Relaxed structures: P4/nmm LaCuOS(001) on P4mm BaTiO3(100)

1 cell of LaCuOS(001) on 1 of BaTiO3(100), with [010] along [010]; the film is strained by +1.8% and +0.3% in the plane and −1.2% along its normal. The learned potential PET-MAD placed the film on the substrate, for up to three pairs of terminations. DFT then relaxed up to 6 Å on each side of the interface, with the rest of the substrate held and the rest of the film rigid, and the same atoms of each slab alone.

The interface (5 Ba, 6 Cu, 6 La, 21 O, 6 S and 5 Ti atoms), relaxed in r2SCAN+rVV10:
49
Lattice="3.9762 0 0 0 4.0379 0 0 0 57.6" pbc="T T F"
O 0.096 1.929 6.735
O 2.035 3.887 6.757
Ti 1.912 2.096 6.867
Ba 3.957 0.009 8.668
O 2.011 1.966 8.748
O 0.048 1.962 10.735
O 2.007 3.935 10.738
Ti 1.919 2.101 10.753
Ba 0 0.013 12.721
O 1.988 1.974 12.721
O 0 1.974 14.709
Ti 1.988 2.087 14.709
O 1.988 3.953 14.709
Ba 0 0.013 16.697
O 1.988 1.974 16.697
O 0 1.974 18.685
Ti 1.988 2.087 18.685
O 1.988 3.953 18.685
Ba 3.971 0.011 20.661
O 1.991 1.973 20.665
O 0.013 1.98 22.664
Ti 1.963 2.078 22.669
O 1.992 3.962 22.684
Ba 3.969 0.006 24.628
O 1.994 1.965 24.595
Cu 1.982 2.016 26.543
S 3.971 2.031 27.537
La 1.978 0.003 29.233
O 3.967 0.004 30.498
O 1.979 2.023 30.461
La 3.966 2.023 31.728
S 1.977 0.004 33.343
Cu 3.965 0.004 34.668
Cu 1.979 2.023 34.667
S 3.966 2.023 35.992
La 1.978 0.004 37.6
O 1.978 2.022 38.842
O 3.965 0.004 38.853
La 3.966 2.023 40.094
S 1.977 0.004 41.702
Cu 3.965 0.004 43.028
Cu 1.979 2.023 43.027
S 3.966 2.023 44.352
La 1.979 0.005 45.931
O 3.969 0.004 47.199
O 1.98 2.024 47.162
La 3.966 2.022 48.41
S 1.98 0.012 50.148
Cu 3.969 4.032 50.92

The strained slab of P4/nmm LaCuOS(001) alone (6 Cu, 6 La, 6 O and 6 S atoms), relaxed in r2SCAN+rVV10:
24
Lattice="3.9762 0 0 0 4.0379 0 0 0 38.4" pbc="T T F"
Cu 1.975 2.014 7.093
S 3.963 2.021 7.847
La 1.969 4.035 9.596
O 1.97 2.017 10.826
O 3.958 4.036 10.861
La 3.957 2.017 12.09
S 1.968 4.036 13.697
Cu 1.969 2.017 15.021
Cu 3.956 4.036 15.023
S 3.957 2.017 16.346
La 1.968 4.037 17.955
O 1.969 2.017 19.196
O 3.956 4.037 19.207
La 3.957 2.018 20.449
S 1.968 4.036 22.057
Cu 1.969 2.017 23.381
Cu 3.956 4.036 23.383
S 3.957 2.017 24.706
La 1.97 4.037 26.285
O 1.971 2.018 27.517
O 3.959 4.037 27.553
La 3.956 2.016 28.764
S 1.971 0.007 30.502
Cu 3.96 4.026 31.275

The interface (5 Ba, 6 Cu, 6 La, 21 O, 6 S and 5 Ti atoms), relaxed in r2SCAN+rVV10:
49
Lattice="3.9762 0 0 0 4.0379 0 0 0 57.6" pbc="T T F"
O 1.981 1.968 6.826
Ba 0.01 0.02 6.871
O 3.968 1.98 8.736
Ti 2.004 2.074 8.719
O 1.986 3.969 8.729
Ba 0.004 0.014 10.776
O 1.986 1.972 10.766
O 0 1.974 12.736
Ti 1.988 2.087 12.736
O 1.988 3.953 12.736
Ba 0 0.013 14.725
O 1.988 1.974 14.725
O 0 1.974 16.713
Ti 1.988 2.087 16.713
O 1.988 3.953 16.713
Ba 0 0.013 18.701
O 1.988 1.974 18.701
O 0.037 1.971 20.686
Ti 1.934 2.097 20.682
O 2.001 3.944 20.687
Ba 3.969 0.014 22.701
O 1.997 1.966 22.675
O 0.004 1.942 24.593
Ti 1.988 2.135 24.61
O 1.99 3.897 24.648
Cu 0.001 1.806 26.5
S 1.989 1.828 27.473
La 3.974 3.839 29.134
O 3.975 1.821 30.359
O 1.986 3.84 30.402
La 1.986 1.821 31.63
S 3.974 3.84 33.239
Cu 3.975 1.821 34.563
Cu 1.985 3.84 34.565
S 1.987 1.821 35.888
La 3.974 3.84 37.496
O 3.975 1.82 38.738
O 1.985 3.84 38.749
La 1.986 1.821 39.991
S 3.974 3.84 41.599
Cu 3.975 1.821 42.923
Cu 1.985 3.84 42.925
S 1.987 1.821 44.248
La 3.975 3.841 45.827
O 0 1.822 47.059
O 1.989 3.84 47.095
La 1.986 1.82 48.306
S 0 3.848 50.044
Cu 1.989 3.83 50.817
